Relaxed surfaces of ZrO (Pm-3m)

Miller indices refer to the conventional cell with roughly a = 4.5 Å. A slab's termination, or an adsorbate's site, needn't be the most stable one. Unless it was free, the lattice is the bulk crystal's, which may come from another functional.

A (100) slab (12 O and 12 Zr atoms), relaxed in r2SCAN with the first 12 atoms held:
24
Lattice="4.3988 0 0 0 4.3988 0 0 0 30.3959" pbc="T T F"
O 0 0 11.899
Zr 2.199 0 11.899
Zr 0 2.199 11.899
O 2.199 0 14.098
O 0 2.199 14.098
Zr 2.199 2.199 14.098
O 0 0 16.298
Zr 2.199 0 16.298
Zr 0 2.199 16.298
O 2.199 0 18.497
O 0 2.199 18.497
Zr 2.199 2.199 18.497
O 0 0 7.226
Zr 2.199 0 7.601
Zr 0 2.199 7.601
O 2.199 0 9.697
O 0 2.199 9.697
Zr 2.199 2.199 9.693
O 0 0 20.719
Zr 2.199 0 20.745
Zr 0 2.199 20.745
O 2.199 0 22.906
O 0 2.199 22.906
Zr 2.199 2.199 23.096

A (310) slab (48 O and 48 Zr atoms), relaxed in r2SCAN:
96
Lattice="8.7977 0 0 0 13.9103 0 0 0 26.1282" pbc="T T F"
Zr 8.779 6.735 7.684
O 2.277 13.43 7.713
O 4.38 4.479 7.934
Zr 1.802 11.545 7.904
O 0.014 4.701 7.989
Zr 6.607 11.189 8.012
O 8.611 11.713 8.083
O 4.735 11.762 8.196
Zr 6.491 4.747 8.282
Zr 2.302 4.859 8.342
O 2.221 9.772 8.825
Zr 8.783 2.811 9.007
O 6.628 9.54 8.999
Zr 4.397 2.723 9.108
Zr 2.182 0.503 9.434
O 8.755 0.685 9.405
Zr 2.356 7.774 9.428
O 4.457 0.638 9.457
O 0.011 7.599 9.475
Zr 6.414 7.565 9.496
O 4.366 7.665 9.629
Zr 6.618 0.852 9.756
Zr 4.641 12.467 10.132
O 2.256 5.599 10.238
Zr 8.598 12.493 10.243
O 6.532 5.567 10.26
O 8.785 10.412 10.926
Zr 2.205 10.556 10.878
Zr 2.195 3.424 10.979
O 0.006 3.495 10.981
Zr 6.604 3.54 11.017
O 4.423 10.424 10.956
O 4.396 3.459 11.053
Zr 6.605 10.33 11.132
O 2.201 1.365 11.605
Zr 0.044 8.338 11.595
O 6.609 1.416 11.741
Zr 4.365 8.382 11.77
Zr 2.278 13.243 12.245
O 0 6.279 12.316
Zr 2.216 6.285 12.312
O 8.782 13.206 12.286
O 4.41 6.259 12.382
Zr 6.596 6.332 12.375
O 4.434 13.219 12.363
Zr 6.571 13.163 12.431
Zr 0.009 4.183 13.038
O 2.203 11.177 12.968
Zr 4.408 4.163 13.09
O 6.602 11.079 13.16
O 0.011 2.087 13.746
Zr 2.172 9.093 13.697
Zr 2.197 2.015 13.753
O 4.399 2.068 13.813
Zr 6.614 2.061 13.816
O 0.035 9.037 13.765
O 4.383 9.05 13.843
Zr 6.677 9.013 13.883
O 2.21 6.93 14.388
Zr 8.764 13.875 14.359
Zr 4.443 0.008 14.534
O 6.6 6.982 14.523
Zr 2.206 11.927 14.996
Zr 2.205 4.806 15.112
O 4.405 4.851 15.147
Zr 6.594 4.922 15.149
O 8.795 4.887 15.075
O 0.025 11.832 15.173
O 4.386 11.845 15.202
Zr 6.604 11.7 15.25
O 6.655 2.747 15.89
O 2.133 2.779 15.869
Zr 4.199 9.763 15.885
Zr 0.242 9.79 15.997
Zr 2.219 7.494 16.372
O 8.765 0.681 16.5
Zr 2.015 0.781 16.632
Zr 6.755 0.573 16.7
O 4.41 0.747 16.654
O 0.058 7.708 16.671
O 4.357 7.661 16.724
Zr 6.581 7.843 16.694
Zr 8.796 5.624 17.02
Zr 4.385 5.535 17.121
O 2.229 12.717 17.129
O 6.62 12.485 17.303
Zr 6.701 3.487 17.786
Zr 2.092 3.6 17.846
O 0.336 10.495 17.932
O 4.212 10.543 18.045
O 4.413 3.645 18.14
Zr 2.208 11.068 18.116
O 8.779 3.867 18.194
Zr 6.201 10.711 18.225
Zr 4.38 1.611 18.444
O 6.676 8.827 18.415
